Relaxed point defects in Li3Ga5N6 (Cm)

Each is one defect in a periodic cell, named by the atoms that it adds and removes. Nearby atoms may have rearranged, and its site needn't be the most stable one. Unless it was free, the lattice is the bulk crystal's, which may come from another functional.

Ga in place of one N atom (Ga41Li24N47, charge +2), loosely relaxed in r2SCAN:
112
Lattice="-3.7784 6.5024 8.0333 3.7784 6.5024 -8.0333 -11.2237 0 -0.0018" pbc="T T T"
N -1.824 6.503 -7.607
Li 0.07 6.501 -7.647
N -7.492 6.502 -7.508
Ga -5.556 6.502 -7.072
Li -1.455 6.502 -5.663
Li -4.601 4.579 -5.566
Li 0.917 4.818 -5.615
Li 0.914 8.195 -5.618
Li -4.601 8.424 -5.567
Li -7.636 6.502 -5.503
N -8.396 4.826 -4.887
N -2.647 4.959 -4.929
N -2.646 8.05 -4.926
N -8.398 8.175 -4.885
N -5.593 6.502 -4.844
Ga -6.492 4.782 -4.055
Ga -3.613 6.502 -4.118
Ga -6.492 8.222 -4.055
Ga -0.851 4.74 -3.973
Ga -0.854 8.271 -3.972
Li -3.742 3.209 -3.852
Ga 0.942 6.512 -3.941
Li -3.741 9.796 -3.854
Li -7.9 6.501 -3.147
N -3.767 6.502 -2.165
N -9.396 3.223 -2.127
N -6.672 4.925 -2.132
N -9.497 6.503 -2.104
N -6.671 8.08 -2.132
N -9.396 9.781 -2.126
N -1.01 4.849 -2.041
N -1.011 8.154 -2.042
N -3.813 3.266 -1.935
N -3.813 9.738 -1.939
Ga -2.877 1.664 -1.47
Ga -0.047 3.222 -1.476
Ga -5.668 3.258 -1.531
Ga -2.882 4.864 -1.464
Ga -5.63 6.503 -1.514
Ga -2.883 8.141 -1.463
Ga -5.667 9.747 -1.53
Ga -0.046 9.782 -1.477
Ga -2.878 11.339 -1.47
Ga -8.471 1.585 -1.425
Ga -8.546 4.831 -1.421
Ga -0.134 6.501 -1.409
Ga -8.545 8.174 -1.42
Ga -8.472 11.419 -1.425
N -11.279 3.239 0.438
N -5.684 6.503 0.396
N -11.279 9.764 0.437
N -8.389 1.6 0.537
N -2.837 1.671 0.515
N -5.689 3.274 0.496
N -8.468 4.915 0.497
N -2.811 4.893 0.492
N -11.278 6.502 0.544
N -8.466 8.089 0.499
N -2.812 8.113 0.493
N -5.687 9.733 0.497
N -2.835 11.333 0.515
N -8.39 11.403 0.538
Li -3.785 6.503 0.589
Li -9.379 3.229 0.663
Li -9.379 9.774 0.663
Ga -3.77 3.313 0.839
Ga -3.769 9.692 0.846
Ga -0.984 1.659 0.924
Ga -6.612 4.939 0.943
Ga -6.611 8.067 0.943
Ga -0.983 11.343 0.924
Ga -6.536 1.561 0.958
Ga -0.989 4.811 0.968
Ga -9.379 6.502 1.02
Ga -0.99 8.192 0.969
Ga -6.537 11.444 0.959
Li -11.064 3.258 2.342
Li -5.434 6.503 2.325
Li -11.064 9.745 2.342
Li -5.747 3.289 2.532
Li -8.458 4.609 2.461
Li -2.881 5.163 2.459
Li -2.881 7.841 2.459
Li -8.457 8.395 2.461
Li -5.746 9.719 2.535
Li -11.428 6.501 2.568
N -12.151 4.8 3.092
N -6.568 4.956 3.082
N -6.568 8.05 3.084
N -12.15 8.203 3.092
N -3.786 3.4 3.171
N -9.422 6.502 3.182
N -3.784 9.606 3.171
N -9.422 3.271 3.349
N -9.422 9.732 3.349
N -3.841 6.503 3.391
Ga -7.497 6.502 3.916
Ga -1.881 3.306 3.955
Ga -10.359 4.839 4.021
Ga -4.755 4.964 4.029
Ga -4.755 8.042 4.029
Ga -10.358 8.163 4.021
Ga -1.881 9.697 3.953
Li -13.188 6.501 4.187
N -10.389 4.88 5.94
N -7.544 6.502 5.892
N -10.389 8.124 5.94
N -4.788 4.875 5.955
N -4.787 8.128 5.956
N -13.174 6.502 6.101
Ga -9.426 6.502 6.52
Ga -3.799 6.501 6.513

Ga in place of one N atom (Ga41Li24N47, charge +4), loosely relaxed in r2SCAN:
112
Lattice="-3.7784 6.5024 8.0333 3.7784 6.5024 -8.0333 -11.2237 0 -0.0018" pbc="T T T"
Li 0.029 6.502 -7.712
N -1.852 6.503 -7.631
N -7.496 6.503 -7.518
Ga -5.552 6.502 -7.146
Li 0.812 4.878 -5.67
Li -1.549 6.503 -5.706
Li 0.813 8.13 -5.669
Li -4.628 4.596 -5.584
Li -4.63 8.408 -5.584
Li -7.524 6.503 -5.527
N -2.67 4.975 -4.937
N -2.67 8.029 -4.938
N -8.482 4.914 -4.812
N -5.607 6.502 -4.818
N -8.481 8.091 -4.81
Ga -3.666 6.502 -4.114
Ga -6.491 4.798 -4.015
Ga 1.589 6.502 -4.047
Ga -6.491 8.207 -4.015
Ga -1.034 4.712 -3.929
Ga -1.034 8.293 -3.929
Li -3.771 3.204 -3.848
Li -3.772 9.801 -3.85
Li -7.586 6.502 -2.759
N -3.725 6.503 -2.168
N -9.389 3.227 -2.119
N -6.631 4.929 -2.09
N -0.955 4.88 -2.06
N -9.385 6.503 -2.1
N -6.63 8.076 -2.09
N -0.954 8.125 -2.059
N -9.388 9.778 -2.117
N -3.79 3.279 -1.923
N -3.789 9.725 -1.926
Ga -2.873 1.652 -1.508
Ga -0.027 3.216 -1.471
Ga -5.656 3.258 -1.542
Ga -2.854 4.882 -1.451
Ga -5.542 6.503 -1.45
Ga -0.029 6.502 -1.451
Ga -2.854 8.124 -1.452
Ga -5.655 9.747 -1.542
Ga -0.027 9.79 -1.472
Ga -2.874 11.352 -1.507
Ga -8.467 1.591 -1.439
Ga -8.523 4.796 -1.377
Ga -8.522 8.209 -1.377
Ga -8.467 11.414 -1.439
N -11.301 3.223 0.444
N -5.667 6.503 0.433
N -11.301 9.782 0.444
N -8.404 1.613 0.525
N -2.857 1.644 0.479
N -5.69 3.272 0.484
N -8.468 4.906 0.525
N -2.807 4.89 0.496
N -11.269 6.503 0.523
N -8.468 8.098 0.526
N -2.807 8.115 0.496
N -5.69 9.733 0.484
N -8.404 11.392 0.525
N -2.857 11.359 0.479
Li -9.403 3.229 0.698
Ga -3.767 3.295 0.726
Li -3.775 6.502 0.69
Ga -3.767 9.709 0.731
Li -9.402 9.775 0.693
Ga -6.555 1.57 0.9
Ga -1.018 1.636 0.858
Ga -6.612 4.938 0.947
Ga -6.612 8.067 0.947
Ga -6.554 11.434 0.9
Ga -1.018 11.368 0.86
Ga -0.983 4.814 0.968
Ga -9.377 6.502 1.036
Ga -0.982 8.19 0.968
Li -5.462 6.503 2.347
Li -11.108 9.792 2.349
Li -11.111 3.211 2.351
Li -5.75 3.285 2.49
Li -8.466 4.591 2.468
Li -2.888 5.128 2.46
Li -2.886 7.873 2.46
Li -8.467 8.414 2.468
Li -5.751 9.72 2.49
Li -11.449 6.503 2.573
N -12.176 4.77 3.09
N -6.573 4.943 3.089
N -6.573 8.062 3.09
N -12.176 8.234 3.089
N -3.809 3.266 3.23
N -9.442 6.502 3.18
N -3.809 9.738 3.226
N -9.458 3.247 3.342
N -9.458 9.758 3.344
N -3.848 6.502 3.373
Ga -7.514 6.502 3.906
Ga -1.907 3.292 3.973
Ga -10.378 4.83 4.012
Ga -4.776 4.955 4.032
Ga -4.776 8.049 4.031
Ga -10.378 8.174 4.012
Ga -1.908 9.712 3.971
Li -1.979 6.501 4.188
N -10.384 4.871 5.93
N -7.55 6.503 5.875
N -10.385 8.133 5.93
N -4.776 4.872 5.951
N -4.776 8.134 5.95
N -13.166 6.502 6.102
Ga -9.435 6.502 6.491
Ga -3.791 6.502 6.487

Ga in place of one N atom (Ga41Li24N47, charge -2), loosely relaxed in r2SCAN:
112
Lattice="-3.7784 6.5024 8.0333 3.7784 6.5024 -8.0333 -11.2237 0 -0.0018" pbc="T T T"
N -7.533 6.502 -7.576
N -1.841 6.503 -7.601
Li 0.05 6.502 -7.508
Ga -5.554 6.503 -7.07
Li -1.55 6.502 -5.689
Li 0.944 5.177 -5.573
Li 0.944 7.829 -5.573
Li -4.667 8.485 -5.553
Li -4.664 4.521 -5.55
Li -7.745 6.503 -5.406
N -8.462 4.722 -4.955
N -8.465 8.282 -4.954
N -2.62 4.912 -4.932
N -2.622 8.091 -4.93
Ga -5.601 6.502 -4.741
N 0.012 6.502 -4.593
Ga -0.895 4.897 -3.997
Ga -3.494 6.5 -4.042
Ga -0.895 8.107 -3.997
Ga -6.637 4.687 -3.935
Ga -6.64 8.316 -3.935
Li -3.767 3.259 -3.848
Li -9.368 6.503 -3.813
Li -3.767 9.742 -3.848
N -9.362 3.236 -2.157
N -9.361 9.768 -2.156
N -0.942 4.861 -2.069
N -0.942 8.144 -2.069
N -6.614 4.799 -1.981
N -3.645 6.503 -2.012
N -6.613 8.204 -1.979
N -3.752 3.25 -1.939
N -9.36 6.502 -1.91
N -3.751 9.754 -1.94
Ga -5.633 6.502 -1.604
Ga -8.44 1.594 -1.452
Ga -5.6 3.22 -1.481
Ga 0 3.237 -1.496
Ga 0.012 6.502 -1.509
Ga -5.599 9.784 -1.482
Ga 0.001 9.768 -1.496
Ga -8.44 11.411 -1.451
Ga -2.837 1.656 -1.441
Ga -2.811 4.829 -1.42
Ga -8.473 4.878 -1.419
Ga -8.472 8.127 -1.418
Ga -2.81 8.176 -1.421
Ga -2.837 11.348 -1.441
N -11.257 3.254 0.421
N -5.656 6.502 0.375
Li -3.746 6.502 0.382
N -11.256 9.751 0.422
N -8.366 1.635 0.466
N -2.805 1.651 0.52
N -5.621 3.249 0.548
N -8.428 4.891 0.544
N -2.788 4.851 0.543
N -11.256 6.503 0.528
N -8.428 8.114 0.545
N -2.788 8.155 0.542
N -5.621 9.757 0.547
N -8.366 11.372 0.467
N -2.804 11.354 0.52
Li -9.358 3.239 0.617
Li -9.358 9.766 0.622
Ga -6.567 4.928 0.911
Ga -6.567 8.077 0.911
Ga -6.554 1.568 0.99
Ga -0.954 1.676 0.969
Ga -3.716 3.253 0.989
Ga -0.951 4.826 0.979
Ga -9.339 6.502 0.967
Ga -0.95 8.179 0.979
Ga -3.716 9.751 0.989
Ga -0.954 11.328 0.97
Ga -6.553 11.436 0.99
Li -5.386 6.503 2.303
Li -11.026 3.267 2.351
Li -11.025 9.738 2.351
Li -8.437 4.624 2.479
Li -2.86 5.207 2.451
Li -11.366 6.502 2.55
Li -2.859 7.798 2.451
Li -8.435 8.379 2.479
Li -5.741 3.28 2.561
Li -5.74 9.724 2.561
N -12.154 4.846 3.097
N -6.531 4.959 3.091
N -6.53 8.044 3.092
N -12.153 8.158 3.097
N -3.789 3.302 3.196
N -9.387 6.502 3.186
N -3.789 9.702 3.197
N -9.444 3.354 3.407
N -3.827 6.502 3.423
N -9.443 9.65 3.406
Ga -1.895 3.301 3.905
Ga -7.466 6.502 3.919
Ga -1.895 9.704 3.905
Ga -10.335 4.88 4.033
Ga -4.745 4.934 4.032
Ga -10.334 8.123 4.033
Ga -4.745 8.07 4.033
Li -13.141 6.502 4.162
N -4.753 4.865 5.948
N -7.511 6.502 5.898
N -4.753 8.139 5.948
N -10.344 4.904 5.952
N -10.344 8.101 5.952
N -13.148 6.502 6.064
Ga -9.401 6.502 6.547
Ga -3.775 6.502 6.51

Ga in place of one N atom (Ga41Li24N47, charge +3, atomic moments summing to 0.7 μB), loosely relaxed in r2SCAN:
112
Lattice="-3.7784 6.5024 8.0333 3.7784 6.5024 -8.0333 -11.2237 0 -0.0018" pbc="T T T"
Li 0.044 6.502 -7.685
N -1.842 6.502 -7.623
N -7.495 6.502 -7.513
Ga -5.554 6.502 -7.098
Li 0.848 4.823 -5.657
Li -1.49 6.5 -5.696
Li 0.852 8.192 -5.66
Li -4.611 4.58 -5.572
Li -4.609 8.424 -5.571
Li -7.582 6.503 -5.505
N -2.656 4.968 -4.931
N -2.648 8.034 -4.93
N -8.48 4.902 -4.819
N -5.608 6.502 -4.828
N -8.474 8.107 -4.82
Ga -3.635 6.502 -4.119
Ga -6.495 4.794 -4.031
Ga -0.904 4.77 -3.968
Ga 1.373 6.513 -4.03
Ga -6.494 8.212 -4.031
Ga -0.9 8.237 -3.967
Li -3.753 9.802 -3.85
Li -3.755 3.204 -3.847
Li -7.672 6.502 -2.885
N -3.745 6.502 -2.167
N -9.394 3.222 -2.117
N -6.65 4.929 -2.106
N -0.975 4.866 -2.058
N -9.425 6.503 -2.101
N -6.65 8.076 -2.106
N -0.975 8.137 -2.059
N -9.393 9.783 -2.115
N -3.802 3.274 -1.928
N -3.802 9.73 -1.934
Ga -2.879 1.656 -1.497
Ga -0.041 3.219 -1.477
Ga -5.663 3.257 -1.534
Ga -2.859 4.873 -1.467
Ga -5.58 6.503 -1.473
Ga -2.86 8.133 -1.467
Ga -5.661 9.747 -1.533
Ga -0.041 9.785 -1.476
Ga -2.88 11.346 -1.496
Ga -8.472 1.585 -1.425
Ga -8.535 4.809 -1.392
Ga -0.069 6.501 -1.445
Ga -8.534 8.196 -1.391
Ga -8.471 11.42 -1.425
N -11.296 3.227 0.442
N -5.678 6.503 0.42
N -11.297 9.778 0.442
N -8.396 1.605 0.537
N -2.853 1.658 0.488
N -5.693 3.272 0.49
N -8.47 4.909 0.516
N -2.807 4.894 0.486
N -11.272 6.503 0.528
N -8.469 8.096 0.518
N -2.807 8.111 0.485
N -5.691 9.733 0.491
N -2.854 11.345 0.489
N -8.398 11.399 0.537
Li -3.78 6.502 0.623
Li -9.396 3.226 0.68
Li -9.397 9.778 0.678
Ga -3.771 3.309 0.769
Ga -3.771 9.694 0.781
Ga -6.544 1.562 0.939
Ga -1.01 1.642 0.874
Ga -6.546 11.441 0.94
Ga -1.012 11.363 0.875
Ga -0.987 4.814 0.964
Ga -6.613 4.936 0.953
Ga -9.379 6.502 1.027
Ga -6.613 8.069 0.954
Ga -0.987 8.19 0.964
Li -11.101 3.229 2.347
Li -5.446 6.502 2.338
Li -11.101 9.775 2.347
Li -5.74 3.279 2.523
Li -8.47 4.599 2.466
Li -2.89 5.146 2.453
Li -2.888 7.853 2.453
Li -8.471 8.407 2.467
Li -5.743 9.726 2.525
Li -11.442 6.503 2.571
N -12.166 4.781 3.091
N -6.575 4.946 3.087
N -6.575 8.058 3.088
N -12.166 8.224 3.09
N -3.796 3.345 3.198
N -9.437 6.502 3.181
N -3.796 9.658 3.194
N -9.45 3.255 3.345
N -9.453 9.75 3.347
N -3.846 6.501 3.387
Ga -7.507 6.502 3.908
Ga -1.905 3.303 3.97
Ga -10.374 4.833 4.017
Ga -4.765 4.957 4.028
Ga -4.764 8.047 4.027
Ga -10.375 8.17 4.017
Ga -1.908 9.702 3.967
Li -1.975 6.501 4.188
N -10.39 4.873 5.935
N -7.553 6.502 5.88
N -10.391 8.13 5.936
N -4.784 4.873 5.952
N -4.784 8.131 5.952
N -13.172 6.502 6.101
Ga -9.436 6.502 6.506
Ga -3.796 6.502 6.493

Ga in place of one N atom (Ga41Li24N47, charge +1, atomic moments summing to 0.7 μB), loosely relaxed in r2SCAN:
112
Lattice="-3.7784 6.5024 8.0333 3.7784 6.5024 -8.0333 -11.2237 0 -0.0018" pbc="T T T"
N -1.812 6.503 -7.587
Li 0.096 6.501 -7.571
N -7.486 6.502 -7.511
Ga -5.561 6.502 -7.037
Li -4.601 4.542 -5.575
Li 0.991 4.891 -5.591
Li -1.476 6.502 -5.615
Li 0.989 8.115 -5.591
Li -4.6 8.462 -5.575
Li -7.737 6.502 -5.523
N -8.299 4.743 -4.935
N -2.701 4.942 -4.933
N -2.702 8.066 -4.931
N -8.3 8.259 -4.935
N -5.595 6.501 -4.849
Ga -6.484 4.776 -4.063
Ga -3.644 6.502 -4.121
Ga -6.483 8.227 -4.064
Ga -0.917 4.761 -3.951
Ga 0.738 6.504 -3.979
Ga -0.92 8.247 -3.949
Li -3.747 9.805 -3.851
Li -3.746 3.201 -3.85
Li -8.133 6.501 -3.39
N -3.775 6.502 -2.157
N -9.393 3.226 -2.138
N -6.667 4.913 -2.136
N -9.54 6.502 -2.113
N -6.666 8.092 -2.136
N -9.391 9.779 -2.137
N -1.046 4.824 -2.004
N -1.046 8.181 -2.002
N -3.818 3.256 -1.939
N -3.818 9.747 -1.94
Ga -2.871 1.669 -1.453
Ga -0.045 3.227 -1.484
Ga -5.665 3.254 -1.522
Ga -8.546 4.856 -1.454
Ga -5.653 6.503 -1.531
Ga -8.546 8.148 -1.454
Ga -5.665 9.751 -1.522
Ga -0.044 9.778 -1.484
Ga -2.872 11.335 -1.453
Ga -8.472 1.583 -1.428
Ga -2.907 4.852 -1.436
Ga -0.167 6.502 -1.424
Ga -2.907 8.153 -1.436
Ga -8.473 11.422 -1.428
N -11.255 3.258 0.428
N -5.681 6.503 0.388
N -11.254 9.746 0.428
N -8.392 1.596 0.534
N -2.81 1.681 0.525
N -5.681 3.266 0.508
N -8.458 4.922 0.477
N -2.823 4.885 0.52
N -11.283 6.503 0.541
N -8.456 8.083 0.478
N -2.823 8.12 0.52
N -5.681 9.74 0.509
N -2.809 11.323 0.523
N -8.392 11.409 0.533
Li -9.36 3.239 0.614
Li -3.787 6.503 0.604
Li -9.359 9.766 0.609
Ga -0.95 1.686 0.937
Ga -3.763 3.297 0.916
Ga -6.605 4.937 0.936
Ga -6.605 8.068 0.936
Ga -3.763 9.708 0.917
Ga -0.95 11.317 0.936
Ga -6.542 1.557 0.972
Ga -0.989 4.813 0.963
Ga -9.381 6.503 0.994
Ga -0.989 8.19 0.964
Ga -6.542 11.448 0.972
Li -11.016 3.288 2.335
Li -5.433 6.503 2.325
Li -11.013 9.714 2.334
Li -5.763 3.286 2.543
Li -8.456 4.631 2.456
Li -2.863 5.173 2.471
Li -2.863 7.832 2.471
Li -8.456 8.376 2.455
Li -5.763 9.721 2.544
Li -11.41 6.502 2.56
N -12.142 4.82 3.096
N -6.559 4.961 3.08
N -6.559 8.045 3.082
N -12.141 8.184 3.094
N -3.786 3.384 3.174
N -9.409 6.502 3.179
N -3.785 9.621 3.174
N -9.394 3.294 3.368
N -3.837 6.503 3.39
N -9.393 9.71 3.37
Ga -1.858 3.298 3.937
Ga -7.486 6.502 3.921
Ga -1.856 9.704 3.936
Ga -10.348 4.846 4.03
Ga -4.744 4.958 4.028
Ga -4.743 8.047 4.028
Ga -10.347 8.158 4.03
Li -13.166 6.502 4.179
N -7.533 6.503 5.898
N -10.385 4.889 5.952
N -4.783 4.878 5.956
N -10.384 8.115 5.952
N -4.781 8.126 5.956
N -13.173 6.503 6.088
Ga -9.409 6.502 6.538
Ga -3.794 6.502 6.517

Ga in place of one N atom (Ga41Li24N47, charge -1, atomic moments summing to 0.7 μB), loosely relaxed in r2SCAN:
112
Lattice="-3.7784 6.5024 8.0333 3.7784 6.5024 -8.0333 -11.2237 0 -0.0018" pbc="T T T"
N -1.845 6.503 -7.605
N -7.516 6.502 -7.526
Li 0.053 6.502 -7.515
Ga -5.545 6.502 -7.225
Li -1.524 6.502 -5.702
Li 0.94 5.173 -5.573
Li 0.94 7.833 -5.573
Li -4.64 4.493 -5.535
Li -4.642 8.513 -5.537
Li -7.791 6.503 -5.388
N -8.465 4.713 -4.95
N -2.61 4.908 -4.942
N -2.612 8.095 -4.941
N -8.467 8.291 -4.95
Ga -5.608 6.502 -4.772
N 0.014 6.502 -4.592
Ga -3.453 6.5 -4.094
Ga -6.655 4.673 -3.975
Ga -0.887 4.894 -3.995
Ga -0.887 8.109 -3.994
Ga -6.656 8.33 -3.975
Li -3.76 3.232 -3.846
Li -9.389 6.503 -3.801
Li -3.76 9.771 -3.846
N -9.359 3.239 -2.15
N -9.359 9.766 -2.151
N -0.947 4.863 -2.069
N -3.668 6.503 -2.072
N -0.946 8.142 -2.069
N -6.609 4.817 -2.023
N -6.609 8.187 -2.022
N -3.752 3.249 -1.941
N -9.364 6.502 -1.906
N -3.751 9.756 -1.942
Ga -5.636 6.503 -1.581
Ga -8.431 1.623 -1.451
Ga -5.598 3.233 -1.493
Ga -0.002 3.244 -1.491
Ga 0.008 6.502 -1.506
Ga -5.598 9.772 -1.493
Ga -0.002 9.761 -1.491
Ga -8.431 11.381 -1.451
Ga -2.841 1.656 -1.437
Ga -2.819 4.833 -1.435
Ga -8.466 4.886 -1.425
Ga -8.466 8.12 -1.424
Ga -2.819 8.172 -1.436
Ga -2.841 11.348 -1.437
N -11.257 3.261 0.425
N -5.653 6.502 0.38
Li -3.749 6.502 0.405
N -11.257 9.744 0.425
N -8.368 1.639 0.499
N -2.801 1.651 0.523
N -5.624 3.253 0.538
N -8.421 4.892 0.537
N -2.794 4.859 0.533
N -11.257 6.503 0.529
N -8.421 8.113 0.538
N -2.794 8.146 0.532
N -5.624 9.752 0.538
N -8.368 11.366 0.498
N -2.801 11.353 0.523
Li -9.363 3.251 0.626
Li -9.362 9.754 0.63
Ga -6.567 4.929 0.929
Ga -6.567 8.075 0.928
Ga -6.537 1.573 0.995
Ga -0.955 1.691 0.982
Ga -3.717 3.258 0.977
Ga -0.959 4.834 0.972
Ga -9.338 6.502 0.954
Ga -0.959 8.17 0.972
Ga -3.717 9.746 0.978
Ga -0.956 11.313 0.983
Ga -6.537 11.431 0.994
Li -11.032 3.297 2.347
Li -5.375 6.503 2.312
Li -11.032 9.707 2.346
Li -8.443 4.64 2.479
Li -2.859 5.213 2.457
Li -2.858 7.792 2.458
Li -8.443 8.363 2.479
Li -5.729 3.286 2.563
Li -11.373 6.502 2.551
Li -5.729 9.719 2.563
N -12.158 4.851 3.108
N -6.527 4.961 3.093
N -6.527 8.043 3.094
N -12.158 8.154 3.108
N -3.789 3.303 3.2
N -9.388 6.502 3.189
N -3.789 9.701 3.202
N -9.445 3.363 3.404
N -3.82 6.502 3.449
N -9.445 9.641 3.402
Ga -1.903 3.308 3.908
Ga -7.466 6.502 3.92
Ga -1.902 9.696 3.908
Ga -10.337 4.889 4.036
Ga -4.743 4.931 4.042
Ga -10.337 8.115 4.036
Ga -4.744 8.073 4.043
Li -13.143 6.502 4.211
N -7.512 6.502 5.899
N -10.349 4.897 5.959
N -4.753 4.866 5.962
N -10.349 8.107 5.959
N -4.753 8.139 5.962
N -13.149 6.502 6.156
Ga -9.399 6.502 6.544
Ga -3.798 6.502 6.515

Ga in place of one Li atom (Ga41Li23N48, charge +2), loosely relaxed in r2SCAN:
112
Lattice="-3.7784 6.5024 8.0333 3.7784 6.5024 -8.0333 -11.2237 0 -0.0018" pbc="T T T"
N -1.849 6.501 -7.626
Li 0.04 6.501 -7.61
N -7.466 6.501 -7.53
Ga -5.521 6.5 -7.162
Li 0.835 5.061 -5.658
Li -1.559 6.501 -5.704
Li 0.835 7.941 -5.657
Li -4.65 4.607 -5.575
Li -7.448 6.496 -5.556
Li -4.652 8.395 -5.574
N -2.706 4.962 -4.936
N -2.706 8.039 -4.937
N -8.422 4.909 -4.823
N -5.595 6.5 -4.819
N -8.423 8.091 -4.826
N 0.041 6.5 -4.591
Ga -3.665 6.501 -4.111
Ga -6.503 4.846 -3.96
Ga -0.961 4.882 -3.974
Ga -9.338 6.499 -3.95
Ga -0.961 8.118 -3.975
Ga -6.505 8.154 -3.962
Li -3.751 3.254 -3.859
Li -3.752 9.746 -3.859
N -9.348 3.256 -2.125
N -6.572 4.886 -2.057
N -0.945 4.877 -2.063
N -9.347 6.501 -2.056
N -3.726 6.501 -2.146
N -6.572 8.115 -2.058
N -0.944 8.123 -2.064
N -9.348 9.745 -2.125
N -3.753 3.265 -1.949
N -3.753 9.736 -1.949
Ga -2.846 1.657 -1.493
Ga -5.601 3.247 -1.516
Ga -0.004 3.243 -1.489
Ga -2.834 4.861 -1.451
Ga -5.602 6.501 -1.486
Ga -0.007 6.5 -1.47
Ga -2.832 8.14 -1.452
Ga -5.6 9.754 -1.517
Ga -0.004 9.758 -1.491
Ga -2.847 11.345 -1.494
Ga -8.435 11.397 -1.45
Ga -8.435 1.604 -1.45
Ga -8.427 4.871 -1.418
Ga -8.427 8.131 -1.418
N -11.267 3.224 0.44
N -5.643 6.502 0.427
N -11.267 9.777 0.439
N -8.386 1.616 0.516
N -2.818 1.646 0.484
N -5.644 3.256 0.517
N -8.423 4.906 0.518
N -2.782 4.872 0.512
N -11.234 6.501 0.528
N -8.423 8.096 0.518
N -2.782 8.13 0.511
N -5.644 9.746 0.517
N -8.386 11.385 0.515
N -2.819 11.355 0.483
Li -9.366 3.242 0.608
Li -3.746 6.501 0.574
Li -9.367 9.759 0.612
Ga -6.543 1.569 0.945
Ga -0.983 1.641 0.864
Ga -3.728 3.277 0.877
Ga -3.728 9.723 0.876
Ga -6.542 11.432 0.944
Ga -0.984 11.359 0.859
Ga -0.949 4.813 0.969
Ga -6.569 4.931 0.956
Ga -9.332 6.501 1.028
Ga -6.57 8.071 0.956
Ga -0.948 8.188 0.969
Li -5.406 6.501 2.343
Li -11.054 3.19 2.356
Li -11.057 9.815 2.357
Li -5.747 3.253 2.545
Li -8.443 4.552 2.463
Li -2.849 5.167 2.458
Li -2.849 7.835 2.458
Li -8.443 8.448 2.463
Li -5.746 9.749 2.546
Li -11.393 6.5 2.584
N -12.145 4.768 3.094
N -6.537 4.941 3.092
N -6.537 8.061 3.092
N -12.145 8.233 3.093
N -3.781 3.238 3.205
N -9.409 6.5 3.189
N -3.781 9.762 3.205
N -9.444 3.221 3.379
N -3.816 6.501 3.411
N -9.444 9.78 3.377
Ga -7.48 6.501 3.904
Ga -1.89 3.272 3.952
Ga -10.34 4.807 4.025
Ga -4.737 4.925 4.029
Ga -4.737 8.076 4.029
Ga -10.341 8.195 4.024
Ga -1.89 9.728 3.953
Li -13.157 6.501 4.192
N -10.349 4.874 5.943
N -7.515 6.501 5.876
N -10.35 8.127 5.942
N -4.741 4.864 5.952
N -4.74 8.137 5.952
N -13.131 6.501 6.103
Ga -9.403 6.501 6.507
Ga -3.761 6.501 6.472
